Relaxed structures from a DFT study of a free-standing (001) film of 6 cation layers cut from monoclinic (P21/c) ZrO2; with 2 HF taken up on each face per 27 Å² cell

They can include metastable forms, forms that only their symmetry keeps from distorting, and reference structures, such as a clean host or a free molecule. Many lattices were held, and may come from another functional. Learned potentials proposed many of the starting structures, and made any amorphous part.

A film (4 F, 4 H, 24 O and 12 Zr atoms), relaxed in r2SCAN+rVV10:
44
Lattice="5.1297 0 0 0 5.2336 0 0 0 31.7" pbc="T T F"
H 2.304 1.671 6.976
O 2.003 0.833 7.347
H 1.041 0.922 7.556
F 4.078 3.906 8.229
O 4.589 1.334 8.432
F 1.415 4.234 9.012
Zr 3.149 0.281 9.282
Zr 0.073 2.768 9.7
O 1.836 1.707 9.998
O 3.687 4.004 10.716
O 4.163 1.306 10.972
O 0.864 3.497 11.63
Zr 2.565 2.405 11.929
Zr 4.811 5.009 12.36
O 1.409 0.87 12.635
O 3.235 3.882 13.342
O 3.726 1.348 13.566
O 0.416 4.377 14.291
Zr 2.161 0.219 14.556
Zr 4.379 2.824 14.975
O 1 1.774 15.234
O 2.809 3.961 15.967
O 3.31 1.258 16.172
O 5.103 3.433 16.935
Zr 1.735 2.397 17.169
Zr 3.962 5.017 17.591
O 0.602 0.802 17.818
O 2.387 3.881 18.591
O 2.895 1.356 18.77
O 4.668 4.44 19.563
Zr 1.321 0.213 19.77
Zr 3.551 2.817 20.195
O 0.214 1.861 20.363
O 1.96 3.93 21.209
O 2.459 1.204 21.366
O 4.23 3.397 22.177
Zr 0.917 2.464 22.333
F 4.881 0.779 22.704
Zr 3.042 4.977 22.894
O 2.124 1.452 23.816
O 1.378 3.976 23.756
H 0.63 4.424 24.193
F 3.962 4.654 24.623
H 2.191 1.76 24.724

A film (4 F, 4 H, 24 O and 12 Zr atoms), relaxed in r2SCAN+rVV10:
44
Lattice="5.1297 0 0 0 5.2336 0 0 0 31.7" pbc="T T F"
F 2.456 0.725 6.984
H 4.504 1.53 7.02
F 4.052 3.795 7.832
O 4.745 1.28 7.922
H 0.808 4.913 7.914
O 1.262 4.402 8.609
Zr 3.068 0.257 8.793
Zr 0.118 2.811 9.314
O 1.887 1.777 9.543
O 3.676 3.992 10.294
O 4.202 1.281 10.464
O 0.865 3.462 11.217
Zr 2.61 2.403 11.472
Zr 4.822 5.017 11.898
O 1.443 0.849 12.156
O 3.254 3.881 12.898
O 3.755 1.349 13.094
O 0.437 4.384 13.826
Zr 2.176 0.221 14.091
Zr 4.401 2.838 14.515
O 1.011 1.765 14.783
O 2.828 3.971 15.507
O 3.322 1.273 15.724
O 0.018 3.485 16.436
Zr 1.752 2.406 16.716
Zr 3.971 5.014 17.135
O 0.571 0.877 17.421
O 2.406 3.889 18.121
O 2.893 1.351 18.352
O 4.729 4.349 19.048
Zr 1.317 0.226 19.335
Zr 3.563 2.829 19.765
O 0.126 1.723 20.078
O 1.966 3.924 20.72
O 2.44 1.229 20.98
O 4.296 3.534 21.691
Zr 0.923 2.462 21.996
Zr 2.978 4.952 22.414
F 4.703 1.01 22.696
O 1.539 3.899 23.262
F 2.044 1.325 23.467
H 5.089 4.307 24.138
O 4.126 4.393 24.346
H 3.828 3.554 24.716

A film (4 F, 4 H, 24 O and 12 Zr atoms), relaxed in r2SCAN+rVV10:
44
Lattice="5.1297 0 0 0 5.2336 0 0 0 31.3" pbc="T T F"
H 3.934 3.488 7.02
F 2.131 0.55 7.131
H 0.342 0.812 7.552
O 4.002 3.795 7.927
O 4.724 1.267 7.985
Zr 3.067 0.255 8.856
F 1.214 4.485 9.102
Zr 0.065 2.768 9.414
O 1.891 1.86 9.554
O 3.655 4.028 10.38
O 4.152 1.298 10.527
O 0.754 3.344 11.41
Zr 2.562 2.418 11.547
Zr 4.798 5.022 11.971
O 1.464 0.766 12.157
O 3.223 3.876 12.971
O 3.734 1.355 13.133
O 0.369 4.462 13.949
Zr 2.16 0.211 14.141
Zr 4.389 2.828 14.56
O 1.046 1.839 14.76
O 2.816 3.973 15.563
O 3.324 1.262 15.737
O 5.094 3.395 16.54
Zr 1.75 2.406 16.74
Zr 3.98 5.023 17.159
O 0.642 0.771 17.351
O 2.407 3.878 18.167
O 2.919 1.358 18.329
O 4.678 4.468 19.144
Zr 1.344 0.211 19.329
Zr 3.581 2.815 19.753
O 0.26 1.89 19.89
O 1.991 3.935 20.773
O 2.488 1.205 20.92
O 4.251 3.372 21.746
Zr 0.948 2.465 21.886
F 4.93 0.748 22.196
Zr 3.076 4.979 22.443
O 1.419 3.966 23.315
O 2.141 1.439 23.372
H 0.672 4.422 23.748
F 4.012 4.684 24.169
H 2.208 1.745 24.28

A film (4 F, 4 H, 24 O and 12 Zr atoms), relaxed in r2SCAN+rVV10:
44
Lattice="5.1297 0 0 0 5.2336 0 0 0 31.3" pbc="T T F"
H 3.946 3.485 7.017
F 2.143 0.547 7.128
H 0.353 0.809 7.549
O 4.013 3.791 7.925
O 4.736 1.264 7.982
Zr 3.078 0.252 8.853
F 1.226 4.48 9.098
Zr 0.076 2.765 9.411
O 1.902 1.857 9.551
O 3.666 4.025 10.377
O 4.164 1.295 10.525
O 0.766 3.341 11.406
Zr 2.573 2.415 11.545
Zr 4.81 5.019 11.969
O 1.475 0.764 12.155
O 3.235 3.873 12.969
O 3.746 1.352 13.132
O 0.382 4.457 13.946
Zr 2.173 0.208 14.14
Zr 4.402 2.824 14.559
O 1.058 1.834 14.761
O 2.829 3.969 15.562
O 3.337 1.258 15.737
O 5.108 3.394 16.538
Zr 1.764 2.403 16.74
Zr 3.993 5.02 17.159
O 0.653 0.771 17.354
O 2.419 3.875 18.168
O 2.93 1.355 18.331
O 4.691 4.462 19.143
Zr 1.355 0.209 19.331
Zr 3.591 2.814 19.755
O 0.268 1.884 19.896
O 2.001 3.933 20.775
O 2.498 1.203 20.923
O 4.263 3.374 21.747
Zr 0.958 2.463 21.889
F 4.937 0.751 22.208
Zr 3.086 4.976 22.447
O 1.427 3.965 23.318
O 2.153 1.438 23.376
H 0.68 4.419 23.751
F 4.02 4.678 24.173
H 2.221 1.745 24.283

A film (4 F, 4 H, 24 O and 12 Zr atoms), relaxed in r2SCAN+rVV10:
44
Lattice="5.1297 0 0 0 5.2336 0 0 0 31.2" pbc="T T F"
F 2.444 0.706 6.976
H 4.496 1.524 7.003
F 4.038 3.792 7.823
O 4.736 1.278 7.907
H 0.765 4.959 7.967
O 1.228 4.432 8.646
Zr 3.057 0.252 8.785
Zr 0.105 2.805 9.305
O 1.886 1.798 9.517
O 3.661 3.986 10.285
O 4.192 1.27 10.443
O 0.832 3.423 11.235
Zr 2.599 2.398 11.458
Zr 4.813 5.013 11.884
O 1.452 0.809 12.115
O 3.243 3.872 12.886
O 3.751 1.347 13.062
O 0.404 4.415 13.844
Zr 2.171 0.208 14.067
Zr 4.395 2.822 14.493
O 1.035 1.803 14.718
O 2.821 3.962 15.49
O 3.328 1.253 15.673
O 5.106 3.407 16.462
Zr 1.752 2.395 16.676
Zr 3.978 5.015 17.097
O 0.63 0.779 17.305
O 2.404 3.873 18.102
O 2.914 1.351 18.271
O 4.677 4.451 19.078
Zr 1.338 0.207 19.271
Zr 3.572 2.811 19.696
O 0.244 1.873 19.844
O 1.98 3.927 20.713
O 2.478 1.199 20.864
O 4.244 3.374 21.686
Zr 0.937 2.458 21.83
F 4.912 0.752 22.162
Zr 3.064 4.972 22.389
O 2.135 1.437 23.316
O 1.404 3.963 23.257
H 0.656 4.416 23.691
F 3.995 4.667 24.115
H 2.202 1.743 24.224

A film (4 F, 4 H, 24 O and 12 Zr atoms), relaxed in r2SCAN+rVV10:
44
Lattice="5.1297 0 0 0 5.2336 0 0 0 31.2" pbc="T T F"
F 2.446 0.719 6.985
H 4.5 1.532 7.013
F 4.039 3.801 7.833
O 4.738 1.287 7.916
H 0.773 4.961 7.965
O 1.235 4.436 8.646
Zr 3.059 0.263 8.794
Zr 0.108 2.816 9.314
O 1.886 1.803 9.53
O 3.663 3.998 10.295
O 4.194 1.284 10.455
O 0.84 3.444 11.236
Zr 2.6 2.41 11.468
Zr 4.814 5.024 11.895
O 1.448 0.831 12.134
O 3.244 3.886 12.897
O 3.75 1.358 13.078
O 0.413 4.415 13.842
Zr 2.171 0.222 14.08
Zr 4.394 2.839 14.507
O 1.023 1.798 14.746
O 2.819 3.975 15.504
O 3.323 1.27 15.696
O 5.119 3.447 16.455
Zr 1.749 2.406 16.694
Zr 3.973 5.023 17.12
O 0.6 0.831 17.358
O 2.393 3.887 18.122
O 2.9 1.36 18.303
O 4.695 4.414 19.068
Zr 1.33 0.22 19.305
Zr 3.543 2.834 19.732
O 0.175 1.801 19.963
O 1.951 3.96 20.745
O 2.481 1.246 20.905
O 4.258 3.439 21.671
Zr 0.907 2.427 21.886
Zr 3.086 4.98 22.406
O 4.911 0.806 22.553
H 0.243 0.279 23.233
O 1.406 3.956 23.284
F 2.106 1.442 23.367
H 1.644 3.71 24.188
F 3.7 4.523 24.215
